Relaxed structures: Cmcm LaRh(010) on Im-3m W(110)

4 cells of LaRh(010) on 9 of W(110), with [100] along [1-12]; the film is strained by +0.1% and −2.5% in the plane and +1.9% along its normal. The learned potential PET-MAD placed the film on the substrate, for up to three pairs of terminations. DFT then relaxed up to 6 Å on each side of the interface, with the rest of the substrate held and the rest of the film rigid, and the same atoms of each slab alone.

The interface (16 La, 16 Rh and 54 W atoms), relaxed in r2SCAN+rVV10:
86
Lattice="0 7.7376 0 -8.2069 0 0 0 0 35.84" pbc="T T F"
W -7.294 1.292 6.659
W -4.559 1.292 6.659
W -1.823 1.292 6.659
W -8.206 3.872 6.659
W -5.47 3.872 6.659
W -2.735 3.872 6.659
W -6.382 6.451 6.659
W -3.647 6.451 6.659
W -0.911 6.451 6.659
W -8.206 0.001 8.81
W -5.47 0.001 8.81
W -2.734 0.001 8.81
W -6.382 2.58 8.81
W -3.646 2.58 8.81
W -0.911 2.58 8.81
W -7.294 5.16 8.81
W -4.558 5.16 8.81
W -1.823 5.16 8.81
W -7.295 1.29 11.038
W -4.559 1.29 11.038
W -1.824 1.29 11.038
W -5.471 3.869 11.038
W -2.736 3.869 11.038
W 0 3.869 11.038
W -6.383 6.448 11.038
W -3.647 6.448 11.038
W -0.912 6.448 11.038
W -8.205 0.002 13.263
W -5.467 0.004 13.27
W -2.737 0.002 13.271
W -6.376 2.583 13.266
W -3.643 2.581 13.267
W -0.911 2.578 13.266
W -7.29 5.159 13.262
W -4.551 5.16 13.271
W -1.821 5.158 13.271
W -7.286 1.288 15.504
W -4.547 1.291 15.526
W -1.821 1.288 15.496
W -8.201 3.873 15.503
W -5.458 3.878 15.492
W -2.731 3.874 15.527
W -0.906 6.438 15.488
W -6.374 6.466 15.485
W -3.639 6.452 15.515
W -2.709 0.022 17.716
W -5.45 0.054 17.731
W -6.389 2.605 17.654
W -0.882 2.561 17.659
W -4.551 5.143 17.701
W -1.815 5.12 17.732
W -7.274 5.187 17.683
W -8.2 7.722 17.693
W -3.634 2.583 17.775
Rh -7.442 1.121 19.839
Rh -7.94 4.046 19.83
Rh -3.777 0.454 20.049
Rh -3.412 4.684 20.037
La -1.762 2.387 20.611
La -5.416 2.768 20.601
La -5.877 6.384 20.552
La -1.354 6.487 20.579
Rh -7.056 4.476 22.588
Rh -6.948 0.573 22.652
Rh -2.717 0.531 22.871
Rh -2.68 4.406 22.9
La -0.271 2.475 23.619
La -4.394 6.309 23.564
La -4.385 2.445 23.677
La -0.305 6.358 23.707
La -6.471 0.528 26.287
La -2.368 0.528 26.287
La -6.471 4.396 26.287
La -2.368 4.396 26.287
Rh -4.419 2.463 26.817
Rh -0.316 2.463 26.817
Rh -4.419 6.331 26.817
Rh -0.316 6.331 26.817
Rh -6.476 2.445 28.848
Rh -2.373 2.445 28.848
Rh -6.476 6.314 28.848
Rh -2.373 6.314 28.848
La -4.415 0.516 29.432
La -0.312 0.516 29.432
La -4.415 4.384 29.432
La -0.312 4.384 29.432

The strained slab of Cmcm LaRh(010) alone (16 La and 16 Rh atoms), relaxed in r2SCAN+rVV10:
32
Lattice="0 7.7376 0 -8.2069 0 0 0 0 22.4" pbc="T T F"
La -6.332 2.491 6.662
La -2.229 2.491 6.662
La -6.329 6.36 6.662
La -2.225 6.36 6.662
Rh -0.175 0.542 7.283
Rh -4.278 0.569 7.283
Rh -4.297 4.438 7.283
Rh -0.194 4.411 7.283
Rh -6.332 0.561 9.26
Rh -2.229 0.562 9.261
Rh -6.346 4.43 9.26
Rh -2.242 4.43 9.261
La -4.284 2.499 9.844
La -0.18 2.493 9.845
La -4.283 6.368 9.844
La -0.181 6.362 9.844
La -6.337 0.563 12.48
La -2.233 0.563 12.48
La -6.337 4.432 12.48
La -2.233 4.432 12.48
Rh -4.285 2.498 13.01
Rh -0.181 2.498 13.01
Rh -4.285 6.367 13.01
Rh -0.181 6.367 13.01
Rh -6.342 2.481 15.041
Rh -2.238 2.481 15.041
Rh -6.342 6.349 15.041
Rh -2.238 6.349 15.041
La -4.281 0.551 15.624
La -0.177 0.551 15.624
La -4.281 4.42 15.624
La -0.177 4.42 15.624
